Relaxed crystal structures

Sr2NiTaO6 (R-3), relaxed in r2SCAN+U:
{"group": "R-3", "cell": {"a": 5.555, "c": 27.17}, "sites": [["Sr", "6c", 0, 0, 0.1246], ["Sr", "6c", 0, 0, 0.3751], ["Ni", "3a", 0, 0, 0], ["Ni", "3b", 0, 0, 0.5], ["Ta", "6c", 0, 0, 0.2498], ["O", "18f", 0.3386, 0.1999, 0.0439], ["O", "18f", 0.5218, 0.5303, 0.1272]]}

Ni3I2O12 (P-3), relaxed in r2SCAN+U:
{"group": "P-3", "cell": {"a": 4.905, "c": 9.51}, "sites": [["Ni", "1a", 0, 0, 0], ["Ni", "2d", "1/3", "2/3", 0.2323], ["I", "2d", "2/3", "1/3", 0.2388], ["O", "6g", 0.3536, 0.0014, 0.1241], ["O", "6g", 0.6208, -0.0091, 0.3425]]}

Mg2NiTaO6 (R3), relaxed in r2SCAN+U:
{"group": "R3", "cell": {"a": 5.09, "c": 27.588}, "sites": [["Ta", "3a", 0, 0, 0.075], ["Ni", "3a", 0, 0, 0.1759], ["Ni", "3a", 0, 0, 0.3288], ["Mg", "3a", 0, 0, 0.4334], ["Mg", "3a", 0, 0, 0.5711], ["Mg", "3a", 0, 0, 0.6759], ["Mg", "3a", 0, 0, 0.8253], ["Ta", "3a", 0, 0, 0.9286], ["O", "9b", 0.7144, -0.0063, 0.1305], ["O", "9b", 0.3153, 0.0071, 0.38], ["O", "9b", 0.6784, -0.0175, 0.6269], ["O", "9b", 0.2918, -0.0307, 0.877]]}
